Relaxed structures from a DFT study of these cases:
- the reaction Hf(NMe2)4 → C8H23HfN4* + H* (by C-H scission, with the H going to the surface's N; Hf(NMe2)4 = tetrakis(dimethylamido)hafnium) on bare TiN(100)
- the reaction Hf(NMe2)4 → Hf(NMe2)3* + NMe2* (Hf(NMe2)4 = tetrakis(dimethylamido)hafnium) on bare TiN(100)
- the reaction Hf(NMe2)4 → C8H23HfN4* + H* (by C-H scission, on the surface's metal atoms; Hf(NMe2)4 = tetrakis(dimethylamido)hafnium) on bare TiN(100)
- tetrakis(dimethylamido)hafnium adsorbed on bare TiN(100)

They can include metastable forms and reference structures, such as a clean host or a free molecule. Learned potentials proposed many of the starting structures, and made any amorphous part.

A slab (C8H24HfN56Ti52), relaxed in r2SCAN+rVV10 with the first 52 atoms held:
141
Lattice="10.77 0 0 0 10.77 0 0 0 27.5" pbc="T T F"
N 0 0 6
Ti 2.071 0.414 6
N 4.142 0.828 6
Ti 6.214 1.243 6
N 8.285 1.657 6
Ti 10.356 2.071 6
N 1.657 2.485 6
Ti 3.728 2.9 6
N 5.799 3.314 6
Ti 7.87 3.728 6
N 9.942 4.142 6
Ti 1.243 4.557 6
N 3.314 4.971 6
Ti 5.385 5.385 6
N 7.456 5.799 6
Ti 9.527 6.214 6
N 0.828 6.628 6
Ti 2.9 7.042 6
N 4.971 7.456 6
Ti 7.042 7.87 6
N 9.113 8.285 6
Ti 0.414 8.699 6
N 2.485 9.113 6
Ti 4.557 9.527 6
N 6.628 9.942 6
Ti 8.699 10.356 6
Ti 0 0 8.112
N 2.071 0.414 8.112
Ti 4.142 0.828 8.112
N 6.214 1.243 8.112
Ti 8.285 1.657 8.112
N 10.356 2.071 8.112
Ti 1.657 2.485 8.112
N 3.728 2.9 8.112
Ti 5.799 3.314 8.112
N 7.87 3.728 8.112
Ti 9.942 4.142 8.112
N 1.243 4.557 8.112
Ti 3.314 4.971 8.112
N 5.385 5.385 8.112
Ti 7.456 5.799 8.112
N 9.527 6.214 8.112
Ti 0.828 6.628 8.112
N 2.9 7.042 8.112
Ti 4.971 7.456 8.112
N 7.042 7.87 8.112
Ti 9.113 8.285 8.112
N 0.414 8.699 8.112
Ti 2.485 9.113 8.112
N 4.557 9.527 8.112
Ti 6.628 9.942 8.112
N 8.699 10.356 8.112
Ti 2.046 0.406 10.234
N 4.138 0.826 10.237
Ti 6.227 1.217 10.219
N 8.288 1.645 10.246
Ti 10.358 2.034 10.215
N 1.656 2.483 10.232
Ti 3.729 2.902 10.215
N 5.8 3.312 10.231
Ti 7.869 3.725 10.221
N 9.942 4.14 10.229
Ti 1.248 4.556 10.217
N 3.315 4.974 10.234
Ti 5.385 5.396 10.219
N 7.454 5.805 10.231
Ti 9.521 6.243 10.225
N 0.827 6.634 10.231
Ti 2.893 7.046 10.223
N 4.974 7.462 10.24
N 9.112 8.285 10.239
N 2.485 9.114 10.243
Ti 4.585 9.532 10.235
Ti 7.056 7.904 10.256
Ti 0.386 8.721 10.252
N 6.635 9.944 10.265
N 10.764 10.764 10.264
Ti 8.704 10.328 10.372
Ti 4.124 0.841 12.22
Ti 8.276 1.715 12.234
Ti 1.665 2.504 12.22
Ti 5.786 3.317 12.218
Ti 9.949 4.147 12.206
Ti 3.319 4.971 12.23
Ti 7.44 5.764 12.224
Ti 0.857 6.61 12.223
Ti 4.965 7.452 12.231
Ti 2.496 9.112 12.229
N 6.203 1.264 12.327
N 10.357 2.09 12.322
N 9.538 6.168 12.322
Ti 9.129 8.187 12.325
Ti 0.033 0.036 12.395
N 2.083 0.429 12.388
N 3.729 2.906 12.389
N 7.87 3.722 12.407
N 1.246 4.554 12.393
N 5.379 5.385 12.391
N 2.904 7.042 12.395
N 7.028 7.848 12.384
N 0.436 8.686 12.383
N 4.541 9.533 12.39
Ti 6.581 9.975 12.397
N 8.701 10.343 12.56
H 8.454 5.828 14.639
H 10.648 6.249 14.644
N 10.646 0.261 14.657
H 7.217 7.099 14.743
N 9.215 7.794 14.675
H 0.557 7.889 14.708
N 6.64 10.233 14.658
H 5.311 1.117 14.844
H 7.012 1.55 14.847
H 9.508 2.049 14.843
H 0.476 2.297 14.844
Hf 8.8 9.85 14.789
H 5.821 8.294 14.903
H 1.36 9.54 14.914
C 8.209 6.81 15.08
C 10.519 7.259 15.069
C 6.304 0.783 15.186
C 10.454 1.61 15.184
H 1.895 0.407 15.256
H 4.716 9.609 15.263
C 5.763 9.286 15.351
C 1.046 10.487 15.353
H 8.183 6.668 16.168
H 10.614 7.156 16.158
H 6.293 0.776 16.282
H 10.464 1.607 16.28
H 6.013 9.205 16.42
H 0.845 10.329 16.424
N 8.774 9.991 16.883
H 8.352 1.295 16.983
H 9.195 7.975 17.336
C 8.529 0.437 17.633
C 9 8.923 17.833
H 7.649 0.338 18.291
H 9.38 0.69 18.286
H 8.13 8.776 18.496
H 9.86 9.136 18.489

A slab (C8H24HfN56Ti52), relaxed in r2SCAN+rVV10 with the first 52 atoms held:
141
Lattice="10.77 0 0 0 10.77 0 0 0 27.5" pbc="T T F"
N 0 0 6
Ti 2.071 0.414 6
N 4.142 0.828 6
Ti 6.214 1.243 6
N 8.285 1.657 6
Ti 10.356 2.071 6
N 1.657 2.485 6
Ti 3.728 2.9 6
N 5.799 3.314 6
Ti 7.87 3.728 6
N 9.942 4.142 6
Ti 1.243 4.557 6
N 3.314 4.971 6
Ti 5.385 5.385 6
N 7.456 5.799 6
Ti 9.527 6.214 6
N 0.828 6.628 6
Ti 2.9 7.042 6
N 4.971 7.456 6
Ti 7.042 7.87 6
N 9.113 8.285 6
Ti 0.414 8.699 6
N 2.485 9.113 6
Ti 4.557 9.527 6
N 6.628 9.942 6
Ti 8.699 10.356 6
Ti 0 0 8.112
N 2.071 0.414 8.112
Ti 4.142 0.828 8.112
N 6.214 1.243 8.112
Ti 8.285 1.657 8.112
N 10.356 2.071 8.112
Ti 1.657 2.485 8.112
N 3.728 2.9 8.112
Ti 5.799 3.314 8.112
N 7.87 3.728 8.112
Ti 9.942 4.142 8.112
N 1.243 4.557 8.112
Ti 3.314 4.971 8.112
N 5.385 5.385 8.112
Ti 7.456 5.799 8.112
N 9.527 6.214 8.112
Ti 0.828 6.628 8.112
N 2.9 7.042 8.112
Ti 4.971 7.456 8.112
N 7.042 7.87 8.112
Ti 9.113 8.285 8.112
N 0.414 8.699 8.112
Ti 2.485 9.113 8.112
N 4.557 9.527 8.112
Ti 6.628 9.942 8.112
N 8.699 10.356 8.112
Ti 2.073 0.383 10.236
N 4.142 0.824 10.237
Ti 6.211 1.239 10.223
N 8.283 1.654 10.234
Ti 10.356 2.064 10.217
N 1.659 2.481 10.232
Ti 3.733 2.891 10.218
N 5.799 3.314 10.236
Ti 7.864 3.736 10.218
N 9.939 4.146 10.232
Ti 1.244 4.563 10.217
N 3.316 4.974 10.234
Ti 5.387 5.387 10.223
N 7.457 5.804 10.237
Ti 9.525 6.245 10.235
Ti 2.885 7.068 10.223
N 4.974 7.457 10.237
Ti 7.066 7.876 10.232
Ti 4.533 9.521 10.232
N 6.625 9.94 10.237
Ti 8.713 10.33 10.223
N 0.826 6.631 10.251
N 9.118 8.288 10.256
N 2.481 9.11 10.256
N 0.002 10.765 10.252
Ti 0.415 8.698 10.383
Ti 4.146 0.841 12.236
Ti 8.266 1.667 12.222
Ti 1.669 2.503 12.218
Ti 5.799 3.313 12.233
Ti 9.93 4.125 12.218
Ti 3.333 4.961 12.223
Ti 7.453 5.785 12.236
Ti 4.983 7.444 12.232
Ti 6.616 9.953 12.232
Ti 10.752 0.081 12.252
Ti 0.846 6.546 12.251
N 2.909 7.019 12.347
N 8.69 10.378 12.346
N 2.069 0.432 12.372
N 6.214 1.248 12.391
N 10.349 2.08 12.373
N 3.73 2.9 12.389
N 7.868 3.728 12.388
N 1.249 4.547 12.373
N 5.385 5.379 12.39
N 9.529 6.196 12.372
N 7.022 7.864 12.357
Ti 9.044 8.284 12.393
Ti 2.555 9.112 12.393
N 4.577 9.533 12.357
N 0.415 8.699 12.576
H 4.594 8.132 14.631
N 8.916 8.327 14.621
N 2.683 9.073 14.622
H 7.003 9.263 14.625
H 0.794 1.341 14.655
H 0.051 5.297 14.655
Hf 0.415 8.702 14.707
H 2.652 0.412 14.801
H 8.955 6.218 14.805
H 7.331 6.937 14.879
H 3.197 7.032 14.855
H 8.396 10.366 14.853
H 4.273 10.457 14.879
C 3.585 8.022 15.085
C 8.01 9.376 15.082
C 8.39 7.073 15.165
C 3.213 10.325 15.164
C 0.334 1.104 15.616
C 0.507 5.535 15.619
H 10.159 1.67 15.665
H 1.456 4.975 15.668
N 0.718 6.953 15.76
N 0.111 10.456 15.751
H 3.754 8.091 16.169
H 7.839 9.306 16.165
H 8.425 7.067 16.265
H 3.176 10.334 16.264
H 0.99 1.495 16.411
H 10.622 5.134 16.41
C 1.277 7.234 17.071
C 10.314 10.175 17.059
H 1.542 8.294 17.177
H 10.045 9.117 17.162
H 9.396 10.754 17.236
H 2.197 6.659 17.251
H 0.569 6.986 17.878
H 0.25 10.418 17.87

A slab (C8H24HfN56Ti52), relaxed in r2SCAN+rVV10 with the first 52 atoms held:
141
Lattice="10.77 0 0 0 10.77 0 0 0 27.5" pbc="T T F"
N 0 0 6
Ti 2.071 0.414 6
N 4.142 0.828 6
Ti 6.214 1.243 6
N 8.285 1.657 6
Ti 10.356 2.071 6
N 1.657 2.485 6
Ti 3.728 2.9 6
N 5.799 3.314 6
Ti 7.87 3.728 6
N 9.942 4.142 6
Ti 1.243 4.557 6
N 3.314 4.971 6
Ti 5.385 5.385 6
N 7.456 5.799 6
Ti 9.527 6.214 6
N 0.828 6.628 6
Ti 2.9 7.042 6
N 4.971 7.456 6
Ti 7.042 7.87 6
N 9.113 8.285 6
Ti 0.414 8.699 6
N 2.485 9.113 6
Ti 4.557 9.527 6
N 6.628 9.942 6
Ti 8.699 10.356 6
Ti 0 0 8.112
N 2.071 0.414 8.112
Ti 4.142 0.828 8.112
N 6.214 1.243 8.112
Ti 8.285 1.657 8.112
N 10.356 2.071 8.112
Ti 1.657 2.485 8.112
N 3.728 2.9 8.112
Ti 5.799 3.314 8.112
N 7.87 3.728 8.112
Ti 9.942 4.142 8.112
N 1.243 4.557 8.112
Ti 3.314 4.971 8.112
N 5.385 5.385 8.112
Ti 7.456 5.799 8.112
N 9.527 6.214 8.112
Ti 0.828 6.628 8.112
N 2.9 7.042 8.112
Ti 4.971 7.456 8.112
N 7.042 7.87 8.112
Ti 9.113 8.285 8.112
N 0.414 8.699 8.112
Ti 2.485 9.113 8.112
N 4.557 9.527 8.112
Ti 6.628 9.942 8.112
N 8.699 10.356 8.112
Ti 2.071 0.377 10.214
N 4.141 0.825 10.231
Ti 6.215 1.245 10.216
N 8.285 1.655 10.232
Ti 10.353 2.068 10.222
N 1.657 2.484 10.228
Ti 3.731 2.897 10.216
N 5.8 3.317 10.234
Ti 7.871 3.739 10.219
N 9.939 4.149 10.229
Ti 1.236 4.586 10.223
N 3.313 4.976 10.233
Ti 5.38 5.39 10.221
N 7.461 5.806 10.24
N 0.827 6.628 10.24
N 4.97 7.457 10.243
Ti 7.07 7.876 10.237
Ti 4.531 9.518 10.234
N 6.625 9.94 10.237
Ti 8.713 10.332 10.218
N 0.004 10.757 10.246
Ti 9.542 6.247 10.253
Ti 2.87 7.064 10.254
N 9.121 8.288 10.269
N 2.478 9.107 10.265
Ti 0.42 8.671 10.384
Ti 10.757 0.058 12.236
Ti 4.149 0.847 12.219
Ti 8.271 1.66 12.218
Ti 1.665 2.49 12.204
Ti 5.804 3.314 12.229
Ti 9.924 4.107 12.224
Ti 3.343 4.952 12.223
Ti 7.451 5.798 12.229
Ti 4.978 7.454 12.229
Ti 6.61 9.952 12.22
N 2.071 0.431 12.315
N 1.256 4.509 12.319
Ti 0.843 6.525 12.333
N 8.686 10.379 12.334
N 6.213 1.249 12.389
N 10.355 2.065 12.405
N 3.731 2.897 12.393
N 7.865 3.729 12.391
N 5.39 5.385 12.394
N 9.511 6.193 12.376
N 2.922 7.026 12.39
N 7.028 7.877 12.383
Ti 9.082 8.322 12.402
Ti 2.509 9.147 12.392
N 4.567 9.542 12.383
N 0.42 8.688 12.572
H 0.018 4.214 14.534
N 0.864 6.145 14.619
N 9.163 8.623 14.717
N 2.393 9.401 14.715
H 1.4 0.507 14.787
H 3.155 0.62 14.754
H 2.29 4.598 14.788
H 9.609 5.534 14.762
H 2.972 6.233 14.774
Hf 0.54 8.222 14.799
H 3.846 7.867 14.864
H 8.176 10.51 14.89
H 9.924 10.608 14.854
C 10.606 5.189 15.026
H 7.1 8.267 14.988
C 2.313 0.026 15.148
C 2.137 5.634 15.132
H 8.1 6.823 15.062
H 4.467 9.492 15.097
C 9.087 9.993 15.225
C 8.067 7.88 15.338
C 3.612 8.836 15.307
H 10.646 4.988 16.104
H 2.344 0.124 16.238
H 2.152 5.628 16.23
H 9.127 10.009 16.322
H 8.083 7.957 16.432
H 3.537 8.705 16.394
H 9.837 6.788 16.881
N 0.602 8.249 16.898
H 2.082 9.626 17.503
C 10.448 7.359 17.579
C 1.336 8.958 17.92
H 0.212 6.636 18.217
H 9.758 7.911 18.238
H 1.859 8.261 18.596
H 0.667 9.563 18.555

A slab (C8H24HfN56Ti52), relaxed in r2SCAN+rVV10 with the first 52 atoms held:
141
Lattice="10.77 0 0 0 10.77 0 0 0 27.5" pbc="T T F"
N 0 0 6
Ti 2.071 0.414 6
N 4.142 0.828 6
Ti 6.214 1.243 6
N 8.285 1.657 6
Ti 10.356 2.071 6
N 1.657 2.485 6
Ti 3.728 2.9 6
N 5.799 3.314 6
Ti 7.87 3.728 6
N 9.942 4.142 6
Ti 1.243 4.557 6
N 3.314 4.971 6
Ti 5.385 5.385 6
N 7.456 5.799 6
Ti 9.527 6.214 6
N 0.828 6.628 6
Ti 2.9 7.042 6
N 4.971 7.456 6
Ti 7.042 7.87 6
N 9.113 8.285 6
Ti 0.414 8.699 6
N 2.485 9.113 6
Ti 4.557 9.527 6
N 6.628 9.942 6
Ti 8.699 10.356 6
Ti 0 0 8.112
N 2.071 0.414 8.112
Ti 4.142 0.828 8.112
N 6.214 1.243 8.112
Ti 8.285 1.657 8.112
N 10.356 2.071 8.112
Ti 1.657 2.485 8.112
N 3.728 2.9 8.112
Ti 5.799 3.314 8.112
N 7.87 3.728 8.112
Ti 9.942 4.142 8.112
N 1.243 4.557 8.112
Ti 3.314 4.971 8.112
N 5.385 5.385 8.112
Ti 7.456 5.799 8.112
N 9.527 6.214 8.112
Ti 0.828 6.628 8.112
N 2.9 7.042 8.112
Ti 4.971 7.456 8.112
N 7.042 7.87 8.112
Ti 9.113 8.285 8.112
N 0.414 8.699 8.112
Ti 2.485 9.113 8.112
N 4.557 9.527 8.112
Ti 6.628 9.942 8.112
N 8.699 10.356 8.112
Ti 2.076 0.386 10.238
N 4.141 0.832 10.238
Ti 6.216 1.242 10.217
N 8.288 1.656 10.234
Ti 10.36 2.077 10.222
N 1.658 2.485 10.244
Ti 3.72 2.924 10.233
N 5.796 3.315 10.231
Ti 7.868 3.725 10.216
N 9.948 4.144 10.231
Ti 5.348 5.384 10.215
N 7.455 5.8 10.228
Ti 9.558 6.221 10.226
N 0.829 6.629 10.239
N 4.959 7.452 10.246
Ti 7.038 7.873 10.221
N 9.12 8.287 10.23
Ti 4.532 9.513 10.218
N 6.626 9.942 10.232
Ti 8.71 10.357 10.219
N 0.007 10.767 10.242
Ti 1.265 4.585 10.253
N 3.309 4.977 10.262
Ti 0.448 8.685 10.252
N 2.489 9.106 10.268
Ti 2.871 7.036 10.374
Ti 10.767 0.005 12.231
Ti 4.153 0.847 12.222
Ti 8.284 1.652 12.23
Ti 1.654 2.475 12.231
Ti 5.82 3.307 12.222
Ti 9.922 4.114 12.222
Ti 7.461 5.794 12.205
Ti 5.028 7.468 12.234
Ti 9.079 8.302 12.224
Ti 6.632 9.955 12.218
N 5.403 5.386 12.32
N 9.481 6.204 12.323
Ti 0.732 6.612 12.327
N 4.579 9.538 12.329
N 2.077 0.428 12.394
N 6.22 1.243 12.39
N 10.355 2.067 12.394
N 3.743 2.887 12.386
N 7.868 3.727 12.393
N 1.228 4.534 12.385
Ti 3.351 4.933 12.387
N 7.036 7.873 12.405
N 0.394 8.713 12.378
Ti 2.52 9.153 12.402
N 8.7 10.362 12.391
N 2.888 7.032 12.556
H 0.166 4.429 14.625
H 9.248 7.529 14.573
N 3.595 5.04 14.664
N 0.341 6.539 14.668
N 2.808 9.039 14.665
H 5.481 4.064 14.769
H 9.403 5.309 14.763
H 5.562 5.827 14.815
Hf 2.415 6.891 14.785
H 10.649 8.601 14.8
H 4.695 10.025 14.824
H 4.791 8.277 14.852
H 1.866 3.849 14.953
H 1.007 10.106 14.975
H 3.389 2.989 15.124
C 4.971 4.971 15.146
C 10.455 5.296 15.08
C 10.231 7.637 15.071
C 4.17 9.13 15.187
H 2.464 0.244 15.327
C 2.883 3.943 15.331
C 2.008 10.018 15.4
H 10.021 7.629 16.147
H 5.003 4.913 16.24
H 10.471 5.16 16.169
H 4.174 9.137 16.282
H 2.84 4.088 16.419
H 1.919 9.754 16.464
N 2.528 6.864 16.881
H 4.643 6.956 16.946
H 0.479 6.756 17.36
C 3.78 6.886 17.611
C 1.451 6.811 17.845
H 3.91 5.98 18.226
H 3.834 7.742 18.304
H 1.541 5.929 18.502
H 1.444 7.693 18.506

A slab (C8H24HfN56Ti52), relaxed in r2SCAN+rVV10 with the first 52 atoms held:
141
Lattice="10.77 0 0 0 10.77 0 0 0 27.5" pbc="T T F"
N 0 0 6
Ti 2.071 0.414 6
N 4.142 0.828 6
Ti 6.214 1.243 6
N 8.285 1.657 6
Ti 10.356 2.071 6
N 1.657 2.485 6
Ti 3.728 2.9 6
N 5.799 3.314 6
Ti 7.87 3.728 6
N 9.942 4.142 6
Ti 1.243 4.557 6
N 3.314 4.971 6
Ti 5.385 5.385 6
N 7.456 5.799 6
Ti 9.527 6.214 6
N 0.828 6.628 6
Ti 2.9 7.042 6
N 4.971 7.456 6
Ti 7.042 7.87 6
N 9.113 8.285 6
Ti 0.414 8.699 6
N 2.485 9.113 6
Ti 4.557 9.527 6
N 6.628 9.942 6
Ti 8.699 10.356 6
Ti 0 0 8.112
N 2.071 0.414 8.112
Ti 4.142 0.828 8.112
N 6.214 1.243 8.112
Ti 8.285 1.657 8.112
N 10.356 2.071 8.112
Ti 1.657 2.485 8.112
N 3.728 2.9 8.112
Ti 5.799 3.314 8.112
N 7.87 3.728 8.112
Ti 9.942 4.142 8.112
N 1.243 4.557 8.112
Ti 3.314 4.971 8.112
N 5.385 5.385 8.112
Ti 7.456 5.799 8.112
N 9.527 6.214 8.112
Ti 0.828 6.628 8.112
N 2.9 7.042 8.112
Ti 4.971 7.456 8.112
N 7.042 7.87 8.112
Ti 9.113 8.285 8.112
N 0.414 8.699 8.112
Ti 2.485 9.113 8.112
N 4.557 9.527 8.112
Ti 6.628 9.942 8.112
N 8.699 10.356 8.112
Ti 2.044 0.411 10.239
N 4.142 0.829 10.24
Ti 6.247 1.225 10.232
Ti 10.332 2.033 10.235
N 1.651 2.48 10.244
Ti 3.734 2.898 10.225
N 5.802 3.311 10.233
Ti 7.875 3.701 10.218
N 9.943 4.14 10.238
Ti 1.248 4.548 10.221
N 3.317 4.97 10.235
Ti 5.387 5.394 10.225
N 7.46 5.802 10.237
Ti 9.526 6.238 10.22
N 0.828 6.63 10.233
Ti 2.897 7.042 10.227
N 4.977 7.463 10.235
Ti 7.064 7.907 10.238
Ti 0.378 8.718 10.223
N 2.484 9.115 10.238
Ti 4.581 9.536 10.218
N 10.759 10.764 10.248
N 8.286 1.653 10.266
N 9.111 8.292 10.263
N 6.633 9.945 10.258
Ti 8.695 10.36 10.317
Ti 4.119 0.834 12.234
Ti 1.66 2.488 12.238
Ti 5.788 3.328 12.223
Ti 9.956 4.153 12.223
Ti 3.315 4.97 12.233
Ti 7.456 5.791 12.22
Ti 0.851 6.619 12.23
Ti 4.963 7.447 12.23
Ti 2.493 9.111 12.219
N 6.199 1.263 12.329
N 10.366 2.088 12.34
N 7.87 3.757 12.334
N 9.54 6.191 12.349
N 0.435 8.682 12.293
N 4.536 9.524 12.335
N 2.079 0.414 12.394
N 3.728 2.903 12.389
N 1.249 4.553 12.383
N 5.387 5.389 12.391
N 2.903 7.043 12.391
N 7.046 7.858 12.354
Ti 9.145 8.221 12.415
Ti 6.585 9.943 12.404
Ti 0.019 10.759 12.37
Ti 8.274 1.717 12.456
N 8.679 10.357 12.492
H 10.621 10.467 14.188
N 8.262 1.847 14.539
H 6.44 2.969 14.638
H 0.388 6.897 14.616
H 6.214 7.856 14.569
N 9.413 8.126 14.58
N 6.407 9.969 14.567
H 4.48 0.074 14.725
H 5.839 1.222 14.716
H 7.654 6.935 14.725
H 10.377 2.088 14.844
H 0.689 8.66 14.752
H 4.729 8.74 14.938
Hf 8.717 10.372 14.877
C 0.008 7.862 15.031
C 5.524 0.253 15.065
H 7.896 3.835 15.129
H 9.15 6.09 15.104
C 5.821 8.727 15.085
C 7.407 2.852 15.152
C 8.625 7.052 15.2
C 9.48 1.656 15.298
H 0.048 7.725 16.12
H 5.476 0.272 16.161
H 7.183 2.603 16.198
H 6.001 8.588 16.158
H 9.368 1.975 16.34
H 8.454 7.241 16.269
H 10.511 10.181 16.515
N 8.427 10.057 16.879
C 9.796 10.067 17.351
H 6.474 9.975 17.623
H 10.066 9.136 17.873
H 10 0.143 18.026
C 7.505 9.935 17.971
H 7.635 8.989 18.523
H 7.637 10.747 18.705

A slab (C8H24HfN56Ti52), relaxed in r2SCAN+rVV10 with the first 52 atoms held:
141
Lattice="10.77 0 0 0 10.77 0 0 0 27.5" pbc="T T F"
N 0 0 6
Ti 2.071 0.414 6
N 4.142 0.828 6
Ti 6.214 1.243 6
N 8.285 1.657 6
Ti 10.356 2.071 6
N 1.657 2.485 6
Ti 3.728 2.9 6
N 5.799 3.314 6
Ti 7.87 3.728 6
N 9.942 4.142 6
Ti 1.243 4.557 6
N 3.314 4.971 6
Ti 5.385 5.385 6
N 7.456 5.799 6
Ti 9.527 6.214 6
N 0.828 6.628 6
Ti 2.9 7.042 6
N 4.971 7.456 6
Ti 7.042 7.87 6
N 9.113 8.285 6
Ti 0.414 8.699 6
N 2.485 9.113 6
Ti 4.557 9.527 6
N 6.628 9.942 6
Ti 8.699 10.356 6
Ti 0 0 8.112
N 2.071 0.414 8.112
Ti 4.142 0.828 8.112
N 6.214 1.243 8.112
Ti 8.285 1.657 8.112
N 10.356 2.071 8.112
Ti 1.657 2.485 8.112
N 3.728 2.9 8.112
Ti 5.799 3.314 8.112
N 7.87 3.728 8.112
Ti 9.942 4.142 8.112
N 1.243 4.557 8.112
Ti 3.314 4.971 8.112
N 5.385 5.385 8.112
Ti 7.456 5.799 8.112
N 9.527 6.214 8.112
Ti 0.828 6.628 8.112
N 2.9 7.042 8.112
Ti 4.971 7.456 8.112
N 7.042 7.87 8.112
Ti 9.113 8.285 8.112
N 0.414 8.699 8.112
Ti 2.485 9.113 8.112
N 4.557 9.527 8.112
Ti 6.628 9.942 8.112
N 8.699 10.356 8.112
N 0 0 10.231
Ti 2.077 0.378 10.225
N 4.139 0.827 10.234
Ti 6.21 1.235 10.216
N 8.285 1.657 10.234
Ti 10.36 2.069 10.217
N 1.654 2.48 10.235
Ti 3.717 2.897 10.215
N 5.794 3.313 10.231
Ti 7.864 3.756 10.229
N 9.939 4.148 10.235
Ti 1.236 4.566 10.222
N 3.31 4.98 10.239
Ti 5.396 5.398 10.231
N 7.452 5.802 10.248
N 0.821 6.629 10.239
Ti 2.889 7.081 10.224
N 9.123 8.285 10.239
Ti 0.423 8.7 10.233
Ti 4.536 9.517 10.215
Ti 8.705 10.324 10.219
Ti 9.502 6.235 10.253
N 4.976 7.46 10.263
N 2.484 9.114 10.26
N 6.626 9.933 10.258
Ti 7.059 7.861 10.384
Ti 0.001 0.02 12.22
Ti 4.123 0.829 12.225
Ti 8.291 1.67 12.218
Ti 1.653 2.499 12.225
Ti 5.773 3.286 12.218
Ti 9.958 4.132 12.224
Ti 3.308 4.951 12.223
Ti 0.841 6.625 12.23
Ti 7.438 5.685 12.337
Ti 4.897 7.468 12.263
Ti 9.173 8.319 12.339
N 0.427 8.712 12.322
N 4.561 9.545 12.342
Ti 6.608 10.027 12.252
N 8.697 10.38 12.348
N 2.067 0.424 12.369
N 6.203 1.245 12.397
N 10.356 2.074 12.392
N 3.717 2.899 12.391
N 7.867 3.694 12.368
N 1.241 4.556 12.395
N 5.36 5.37 12.366
N 9.531 6.199 12.386
N 2.896 7.045 12.385
N 7.053 7.868 12.509
Ti 2.469 9.137 12.604
Hf 7.276 7.714 14.575
N 9.273 8.41 14.607
N 2.507 9.167 14.585
N 7.366 5.609 14.743
H 10.274 6.554 14.733
H 1.794 0.359 14.822
H 9.323 4.836 14.821
H 3.053 7.158 14.849
H 10.397 10.189 14.832
H 5.618 4.398 14.944
H 0.536 7.99 14.919
H 8.636 10.413 14.873
H 8.046 3.639 15.064
H 5.328 6.114 15.106
C 10.329 7.554 15.161
C 9.446 9.75 15.173
H 5.537 10.591 15.186
C 8.345 4.674 15.278
C 6.061 5.322 15.343
C 3.007 8.091 15.416
C 2.234 10.322 15.41
H 4.016 8.299 15.806
H 3.144 10.718 15.887
N 6.461 8.908 16.002
H 1.539 10.074 16.231
C 5.882 10.216 16.154
H 10.252 7.471 16.257
H 2.353 7.923 16.29
H 9.488 9.711 16.271
H 8.457 4.779 16.367
H 6.129 5.228 16.436
H 6.611 0.165 16.562
H 5.02 10.206 16.837
H 7.344 7.353 17.136
C 6.792 8.302 17.278
H 5.9 8.054 17.873
H 7.44 8.948 17.889
